Relaxed point defects in ZnSb2 (P43212)

Each is one defect in a periodic cell, named by the atoms that it adds and removes. Nearby atoms may have rearranged, and its site needn't be the most stable one. Unless it was free, the lattice is the bulk crystal's, which may come from another functional.

Sn in place of one Sb atom (Sb127SnZn64, charge -1), relaxed in r2SCAN:
192
Lattice="11.8987 11.8987 0 -11.8987 11.8987 0 0 0 21.1309" pbc="T T T"
Sb -3.993 4.993 1.02
Sb 1.964 4.985 1.025
Sb -9.942 10.942 1.015
Sb -3.99 10.942 1.023
Sb 1.961 10.94 1.018
Sb 7.91 10.942 1.017
Sb -3.984 16.898 1.007
Sb 1.959 16.884 1.015
Zn 3.868 6.847 1.128
Zn -2.086 6.852 1.127
Zn -8.029 12.795 1.133
Zn -2.084 12.801 1.123
Zn 3.865 12.799 1.12
Zn 9.817 12.8 1.124
Zn 3.862 18.743 1.114
Zn -2.079 18.751 1.119
Sb -3.082 8.818 2.621
Sb 2.868 8.816 2.616
Sb 8.82 8.818 2.612
Sb -9.028 14.76 2.627
Sb -3.092 14.773 2.601
Sb 2.865 14.763 2.615
Sb 8.815 14.768 2.614
Sb 2.867 20.71 2.595
Sb -0.099 0.111 2.67
Sb 5.853 6.047 2.669
Sb -6.053 6.065 2.668
Sb -0.099 6.057 2.666
Sb -6.047 12.002 2.68
Sb -0.102 11.999 2.667
Sb 5.848 12.006 2.665
Sb -0.101 17.952 2.666
Zn 0.888 2.072 4.177
Zn -5.068 8.033 4.171
Zn 0.89 8.019 4.167
Zn 6.841 8.019 4.159
Zn -5.03 13.957 4.183
Zn 0.885 13.968 4.164
Zn 6.838 13.972 4.162
Zn 0.899 19.916 4.161
Sb -1.018 3.936 4.26
Sb -6.987 9.886 4.272
Sb -1.013 9.881 4.27
Sb 4.935 9.883 4.261
Sb -6.951 15.82 4.271
Sb -1.025 15.83 4.259
Sb 4.933 15.836 4.258
Sb -1.011 21.78 4.265
Sb -3.93 6.977 6.313
Sb 2.019 6.956 6.307
Sb -9.883 12.913 6.309
Sb -3.923 12.918 6.317
Sb 2.014 12.92 6.312
Sb 7.966 12.918 6.306
Sb -3.927 18.872 6.3
Sb 2.021 18.874 6.315
Zn 3.88 5.043 6.417
Zn -2.076 5.067 6.402
Zn -7.979 11.049 6.419
Zn -2.083 11.023 6.399
Zn 3.874 11.011 6.403
Zn 9.83 11.013 6.408
Zn -2.069 16.963 6.407
Zn 3.878 16.966 6.402
Sb -0.11 0.109 7.905
Sb 5.852 6.049 7.898
Sb -6.065 6.066 7.901
Sb -0.115 6.061 7.9
Sb -8.793 9.052 7.941
Sn -6.073 12.027 7.882
Sb -0.114 11.998 7.898
Sb 5.839 12.003 7.9
Sb -2.865 14.991 7.942
Sb -0.107 17.953 7.897
Sb -2.86 3.085 7.954
Sb -2.861 9.04 7.956
Sb 3.085 9.031 7.951
Sb -8.809 14.968 7.979
Sb 3.088 14.989 7.953
Sb -2.862 20.932 7.954
Zn -0.906 8.043 9.441
Zn 5.052 8.031 9.442
Zn -6.804 13.966 9.429
Zn -0.909 13.989 9.441
Zn 5.052 13.989 9.447
Zn -0.89 19.938 9.448
Zn -0.898 2.09 9.453
Sb 0.953 4.002 9.539
Zn -6.816 8.063 9.459
Sb 0.961 9.942 9.547
Sb 6.909 9.942 9.549
Sb -4.998 9.972 9.516
Sb 0.958 15.892 9.547
Sb 6.908 15.899 9.541
Sb 0.973 21.841 9.541
Sb -4.986 15.899 9.552
Sb -1.952 6.909 11.585
Sb 3.993 6.901 11.582
Sb -1.968 12.844 11.574
Sb -7.891 12.875 11.567
Sb 3.991 12.857 11.584
Sb 9.944 12.857 11.59
Sb -1.953 18.809 11.585
Sb 3.994 18.808 11.573
Zn 2.088 5.035 11.687
Zn -3.862 5.05 11.685
Zn -9.792 11.009 11.675
Zn -3.872 10.961 11.662
Zn 2.085 10.994 11.688
Zn 8.036 10.998 11.689
Zn -3.858 16.951 11.68
Zn 2.09 16.95 11.682
Sb -2.866 3.083 13.182
Sb 0.108 5.84 13.234
Sb -8.808 9.033 13.172
Sb -2.857 9.031 13.189
Sb 3.088 9.028 13.181
Sb -11.782 11.795 13.229
Sb -5.842 11.789 13.221
Sb 0.097 11.789 13.228
Sb 6.051 11.794 13.234
Sb -8.818 14.967 13.19
Sb -2.865 14.976 13.169
Sb 3.084 14.982 13.179
Sb -5.84 17.741 13.233
Sb 0.107 17.743 13.232
Sb 6.049 17.742 13.229
Sb -2.861 20.931 13.182
Zn -0.889 3.879 14.729
Zn -6.832 9.828 14.721
Zn -0.883 9.823 14.73
Zn 5.062 9.826 14.728
Zn -6.836 15.772 14.723
Zn -0.89 15.773 14.719
Zn 5.061 15.777 14.725
Zn -0.881 21.729 14.723
Sb 1.011 2.019 14.839
Sb -4.929 7.962 14.827
Sb 1.022 7.963 14.831
Sb 6.968 7.967 14.829
Sb -4.931 13.91 14.82
Sb 1.015 13.911 14.822
Sb 6.966 13.916 14.83
Sb 1.024 19.867 14.823
Sb -2.013 4.934 16.872
Sb 3.94 4.931 16.868
Sb -7.96 10.881 16.866
Sb -2.015 10.881 16.868
Sb 3.935 10.881 16.871
Sb 9.887 10.883 16.867
Sb -2.014 16.829 16.865
Sb 3.935 16.833 16.869
Zn -3.876 6.838 16.969
Zn 2.077 6.835 16.971
Zn -9.823 12.787 16.971
Zn -3.877 12.789 16.965
Zn 2.072 12.788 16.965
Zn 8.024 12.788 16.97
Zn -3.876 18.736 16.97
Zn 2.073 18.74 16.967
Sb -5.841 5.849 18.464
Sb 0.109 5.849 18.468
Sb -3.082 8.815 18.52
Sb 2.869 8.813 18.521
Sb -11.792 11.799 18.462
Sb -5.84 11.799 18.465
Sb 0.107 11.798 18.461
Sb 6.058 11.798 18.464
Sb -9.029 14.765 18.521
Sb -3.082 14.764 18.517
Sb 2.866 14.765 18.516
Sb 8.818 14.766 18.52
Sb -5.842 17.748 18.466
Sb 0.107 17.747 18.461
Sb -3.08 20.715 18.517
Sb 2.868 20.716 18.519
Zn 0.903 3.866 20.015
Zn -5.046 9.818 20.014
Zn 0.901 9.816 20.01
Zn 6.851 9.814 20.011
Zn -5.049 15.763 20.01
Zn 0.898 15.763 20.008
Zn 6.85 15.766 20.012
Zn 0.9 21.717 20.009
Sb -0.957 1.959 20.115
Sb -6.906 7.91 20.114
Sb -0.958 7.909 20.118
Sb 4.993 7.907 20.119
Sb -6.908 13.855 20.12
Sb -0.959 13.855 20.114
Sb 4.991 13.858 20.112
Sb -0.956 19.809 20.111

Sn in place of one Sb atom (Sb127SnZn64, charge +1), relaxed in r2SCAN:
192
Lattice="11.8987 11.8987 0 -11.8987 11.8987 0 0 0 21.1309" pbc="T T T"
Sb -3.992 4.993 1.021
Sb 1.962 4.993 1.018
Sb -9.934 10.94 1.034
Sb -3.976 10.941 1.012
Sb 1.966 10.944 1.02
Sb 7.907 10.937 1.024
Sb -3.984 16.903 1.006
Sb 1.962 16.91 1.034
Zn -2.084 6.85 1.114
Zn 3.866 6.853 1.115
Zn -8.035 12.806 1.109
Zn -2.075 12.805 1.114
Zn 3.868 12.804 1.122
Zn 9.807 12.799 1.114
Zn -2.082 18.758 1.119
Zn 3.877 18.766 1.137
Sb -3.071 8.817 2.612
Sb 2.876 8.818 2.612
Sb -6.037 12.033 2.643
Sb -9.024 14.77 2.616
Sb -3.07 14.781 2.596
Sb 2.874 14.778 2.619
Sb 8.816 14.764 2.611
Sb -3.074 20.716 2.62
Sb -6.047 6.061 2.681
Sb -0.104 6.06 2.663
Sb 5.849 6.061 2.659
Sb -0.099 12.01 2.664
Sb 5.845 12.008 2.672
Sb 11.785 12.007 2.662
Sb -0.107 17.971 2.677
Sb 2.889 20.748 2.664
Zn 0.873 2.084 4.132
Zn -5.034 13.978 4.146
Zn -5.035 8.013 4.174
Zn 0.895 8.02 4.153
Zn 6.838 8.021 4.158
Sb -1.001 9.877 4.248
Zn 0.894 13.97 4.161
Zn 6.841 13.97 4.164
Zn 0.889 19.925 4.176
Sb -1.024 3.939 4.255
Sb -6.894 9.928 4.287
Sb 4.935 9.883 4.264
Sb -6.947 15.831 4.256
Sb -1.01 15.831 4.255
Sb 4.939 15.834 4.273
Sb -1.015 21.786 4.267
Sb -3.917 6.965 6.315
Sb 2.011 6.977 6.3
Sb -3.916 12.871 6.25
Sb 2.021 12.918 6.302
Sb 7.966 12.915 6.306
Sb -9.933 12.955 6.307
Sb -3.938 18.855 6.298
Sb 2.013 18.863 6.312
Zn -2.07 5.055 6.403
Zn 3.876 5.084 6.374
Zn -8.154 11.009 6.364
Zn -2.052 11.004 6.377
Zn 3.877 11.012 6.401
Zn 9.817 11.006 6.402
Zn -2.083 16.951 6.392
Zn 3.869 16.962 6.411
Sb 3.039 3.123 7.921
Sb 5.839 6.041 7.906
Sb -6.051 6.054 7.906
Sb -0.115 6.063 7.896
Sb -2.829 9.027 7.942
Sb 3.087 9.031 7.944
Sb -0.101 11.991 7.893
Sb 5.841 12 7.901
Sb 11.772 12.001 7.918
Sb -2.884 14.937 7.914
Sb -0.112 17.938 7.909
Sb -2.871 20.918 7.946
Sb -2.863 3.078 7.951
Sb -8.804 9.03 7.986
Sn -6.014 12.027 7.969
Sb 3.084 14.978 7.958
Zn 5.04 8.035 9.448
Zn -0.916 13.967 9.436
Zn -0.914 19.928 9.447
Zn -0.912 2.089 9.461
Zn -6.829 8.014 9.488
Zn -0.893 8.036 9.451
Sb -4.982 9.914 9.519
Sb 0.968 9.936 9.55
Sb 6.905 9.935 9.546
Zn -6.976 14.043 9.471
Zn 5.048 13.981 9.45
Sb -5.018 15.859 9.54
Sb 6.911 15.884 9.548
Sb 0.934 4.006 9.554
Sb 0.948 15.87 9.552
Sb 0.947 21.832 9.557
Sb -1.955 6.901 11.581
Sb 3.982 6.909 11.584
Sb -7.925 12.82 11.6
Sb -1.96 12.842 11.581
Sb 3.992 12.856 11.588
Sb 9.932 12.857 11.592
Sb -1.965 18.797 11.584
Sb 3.985 18.784 11.597
Zn -3.862 5.044 11.688
Zn 2.083 5.048 11.689
Zn -9.832 10.975 11.7
Zn -3.86 10.974 11.686
Zn 2.089 10.997 11.686
Zn 8.032 10.992 11.687
Zn -3.868 16.928 11.686
Zn 2.078 16.927 11.689
Sb -2.874 3.08 13.189
Sb 3.078 3.076 13.18
Sb 0.102 5.838 13.24
Sb -8.819 9.015 13.185
Sb -2.866 9.015 13.188
Sb 3.08 9.032 13.184
Sb 9.026 9.026 13.178
Sb -5.843 11.78 13.228
Sb 0.106 11.785 13.232
Sb 6.052 11.787 13.235
Sb -2.868 14.968 13.177
Sb 3.081 14.976 13.189
Sb -5.854 17.736 13.226
Sb 0.098 17.732 13.231
Sb 6.056 17.728 13.239
Sb 0.093 23.689 13.244
Zn -0.893 3.875 14.733
Zn -6.839 9.819 14.731
Zn -0.883 9.826 14.732
Zn 5.062 9.823 14.73
Zn -6.837 15.769 14.727
Zn -0.888 15.769 14.731
Zn 5.061 15.769 14.737
Zn -0.89 21.716 14.732
Sb 1.013 2.017 14.834
Sb -4.936 7.957 14.83
Sb 1.019 7.965 14.83
Sb 6.963 7.959 14.826
Sb -4.933 13.908 14.823
Sb 1.015 13.909 14.831
Sb 6.963 13.909 14.833
Sb 1.013 19.854 14.83
Sb -2.02 4.932 16.875
Sb 3.934 4.932 16.865
Sb -7.964 10.88 16.871
Sb -2.016 10.883 16.871
Sb 3.937 10.881 16.87
Sb 9.885 10.877 16.875
Sb -2.014 16.831 16.87
Sb 3.935 16.83 16.875
Zn -3.874 6.839 16.974
Zn 2.076 6.839 16.97
Zn -9.821 12.788 16.971
Zn -3.873 12.79 16.968
Zn 2.078 12.788 16.97
Zn 8.025 12.785 16.971
Zn -3.874 18.737 16.967
Zn 2.076 18.735 16.971
Sb 2.867 2.872 18.514
Sb -5.843 5.85 18.47
Sb 0.11 5.845 18.461
Sb -3.078 8.819 18.515
Sb 2.869 8.819 18.515
Sb 8.815 8.817 18.519
Sb -11.787 11.796 18.468
Sb -5.839 11.795 18.461
Sb 0.114 11.792 18.461
Sb 6.06 11.793 18.464
Sb -3.078 14.769 18.516
Sb 2.869 14.767 18.52
Sb 8.814 14.767 18.518
Sb -5.841 17.743 18.456
Sb 0.11 17.746 18.465
Sb 2.866 20.717 18.518
Zn 0.903 3.865 20.01
Zn -5.042 9.816 20.009
Zn 0.907 9.815 20.012
Zn 6.85 9.813 20.014
Zn -5.044 15.766 20.007
Zn 0.91 15.77 20.016
Zn 6.85 15.763 20.014
Zn 0.907 21.711 20.016
Sb -0.959 1.961 20.113
Sb -6.908 7.919 20.116
Sb -0.954 7.91 20.111
Sb 4.992 7.906 20.108
Sb -6.905 13.863 20.105
Sb -0.95 13.859 20.109
Sb 4.993 13.856 20.112
Sb -0.956 19.81 20.112

Sn in place of one Sb atom (Sb127SnZn64, atomic moments summing to 0.5 μB), relaxed in r2SCAN:
192
Lattice="11.8987 11.8987 0 -11.8987 11.8987 0 0 0 21.1309" pbc="T T T"
Sb -3.99 4.995 1.019
Sb 1.963 4.992 1.017
Sb -9.938 10.941 1.023
Sb -3.983 10.943 1.016
Sb 1.964 10.943 1.017
Sb 7.91 10.941 1.02
Sb -3.984 16.903 1.006
Sb 1.963 16.9 1.024
Zn -2.085 6.853 1.119
Zn 3.867 6.852 1.119
Zn -8.035 12.804 1.116
Zn -2.081 12.805 1.116
Zn 3.867 12.803 1.121
Zn 9.813 12.801 1.119
Zn -2.08 18.756 1.12
Zn 3.87 18.758 1.128
Sb 2.871 2.87 2.617
Sb -3.077 8.82 2.617
Sb 2.871 8.818 2.614
Sb 8.82 8.819 2.618
Sb -3.082 14.78 2.594
Sb 2.869 14.771 2.616
Sb 8.816 14.768 2.612
Sb 2.877 20.731 2.637
Sb -0.104 0.11 2.665
Sb -6.048 6.06 2.671
Sb -0.1 6.059 2.661
Sb 5.851 6.056 2.661
Sb -6.041 12.028 2.653
Sb -0.1 12.006 2.661
Sb 5.848 12.008 2.667
Sb -0.103 17.958 2.67
Zn 0.881 2.081 4.153
Zn -5.051 8.019 4.172
Zn 0.891 8.021 4.159
Zn 6.837 8.021 4.159
Zn -5.032 13.972 4.16
Zn 0.888 13.97 4.161
Zn 6.839 13.972 4.162
Zn 0.889 19.92 4.168
Sb -1.019 3.941 4.256
Sb -6.928 9.915 4.28
Sb -1.005 9.884 4.257
Sb 4.934 9.886 4.262
Sb -6.95 15.827 4.258
Sb -1.02 15.831 4.256
Sb 4.935 15.836 4.266
Sb -1.014 21.787 4.263
Sb -3.923 6.976 6.32
Sb 2.015 6.97 6.303
Sb -9.912 12.943 6.314
Sb -3.919 12.901 6.281
Sb 2.018 12.92 6.305
Sb 7.966 12.92 6.306
Sb -3.932 18.866 6.301
Sb 2.022 18.872 6.311
Zn -2.073 5.064 6.402
Zn 3.881 5.07 6.389
Zn -8.084 11.028 6.396
Zn -2.067 11.017 6.387
Zn 3.877 11.014 6.403
Zn 9.823 11.012 6.403
Zn -2.075 16.959 6.4
Zn 3.878 16.964 6.41
Sb 3.057 3.109 7.938
Sb -6.057 6.06 7.906
Sb -0.116 6.066 7.897
Sb 5.842 6.05 7.9
Sb -2.844 9.042 7.95
Sb 3.084 9.036 7.949
Sn -6.052 12.033 7.917
Sb -0.107 11.996 7.892
Sb 5.841 12.004 7.9
Sb 11.776 12.006 7.911
Sb -2.873 14.964 7.927
Sb -0.107 17.95 7.9
Sb -2.862 3.086 7.953
Sb -8.796 9.037 7.976
Sb 9.033 9.032 7.951
Sb 3.082 14.985 7.956
Zn -0.899 8.043 9.449
Zn 5.047 8.037 9.445
Zn -0.909 13.977 9.438
Zn 5.05 13.988 9.448
Zn -0.9 19.935 9.446
Zn -0.903 2.093 9.457
Sb 0.943 4.011 9.548
Zn -6.811 8.041 9.477
Sb 0.962 9.945 9.547
Sb 6.908 9.942 9.548
Sb -4.988 9.954 9.519
Zn -6.913 14.031 9.464
Sb -5 15.883 9.543
Sb 0.95 15.885 9.547
Sb 6.91 15.893 9.547
Sb 0.959 21.842 9.549
Sb -1.952 6.905 11.583
Sb 3.992 6.907 11.583
Sb -7.904 12.836 11.592
Sb -1.962 12.844 11.579
Sb 3.992 12.858 11.585
Sb 9.94 12.858 11.589
Sb -1.957 18.804 11.583
Sb 3.992 18.797 11.585
Zn -3.861 5.049 11.687
Zn 2.087 5.047 11.689
Zn -9.817 10.991 11.691
Zn -3.861 10.967 11.674
Zn 2.088 10.997 11.686
Zn 8.035 10.998 11.688
Zn -3.864 16.942 11.684
Zn 2.083 16.942 11.684
Sb -2.865 3.082 13.184
Sb 0.105 5.841 13.238
Sb -8.809 9.025 13.18
Sb -2.855 9.024 13.187
Sb 3.087 9.031 13.181
Sb -5.834 11.783 13.231
Sb 0.101 11.789 13.229
Sb 6.051 11.792 13.233
Sb -8.812 14.975 13.181
Sb -2.862 14.974 13.173
Sb 3.085 14.981 13.182
Sb -5.847 17.741 13.232
Sb 0.102 17.739 13.232
Sb 6.053 17.738 13.235
Sb -2.864 20.93 13.18
Sb 0.102 23.692 13.237
Zn -0.888 3.876 14.731
Zn -6.833 9.824 14.728
Zn -0.882 9.826 14.73
Zn 5.063 9.826 14.728
Zn -6.834 15.772 14.727
Zn -0.887 15.772 14.725
Zn 5.063 15.774 14.73
Zn -0.886 21.723 14.729
Sb 1.017 2.017 14.833
Sb -4.929 7.962 14.829
Sb 1.022 7.966 14.83
Sb 6.967 7.965 14.83
Sb -4.928 13.911 14.824
Sb 1.017 13.911 14.824
Sb 6.967 13.912 14.83
Sb 1.019 19.861 14.827
Sb -2.014 4.933 16.873
Sb 3.938 4.932 16.869
Sb -7.96 10.881 16.871
Sb -2.013 10.882 16.87
Sb 3.938 10.882 16.871
Sb 9.887 10.881 16.872
Sb -2.013 16.83 16.868
Sb 3.938 16.832 16.872
Zn -3.875 6.837 16.971
Zn 2.076 6.837 16.969
Zn -9.822 12.787 16.971
Zn -3.873 12.789 16.968
Zn 2.075 12.787 16.966
Zn 8.025 12.787 16.971
Zn -3.874 18.737 16.969
Zn 2.075 18.736 16.969
Sb 2.869 2.867 18.518
Sb -5.84 5.849 18.468
Sb 0.11 5.85 18.464
Sb -3.079 8.816 18.517
Sb 2.869 8.815 18.518
Sb 8.817 8.816 18.519
Sb -11.788 11.8 18.467
Sb -5.838 11.8 18.463
Sb 0.111 11.798 18.461
Sb 6.059 11.797 18.465
Sb -3.079 14.765 18.518
Sb 2.867 14.765 18.518
Sb 8.817 14.765 18.52
Sb -5.84 17.749 18.463
Sb 0.109 17.748 18.463
Sb 2.868 20.715 18.519
Zn 0.903 3.867 20.011
Zn -5.044 9.818 20.01
Zn 0.904 9.818 20.011
Zn 6.851 9.815 20.013
Zn -5.045 15.766 20.008
Zn 0.905 15.769 20.014
Zn 6.85 15.764 20.014
Zn 0.903 21.714 20.014
Sb -0.957 1.961 20.114
Sb -6.905 7.914 20.115
Sb -0.955 7.911 20.114
Sb 4.993 7.909 20.112
Sb -6.904 13.861 20.111
Sb -0.952 13.859 20.111
Sb 4.992 13.858 20.112
Sb -0.956 19.809 20.111
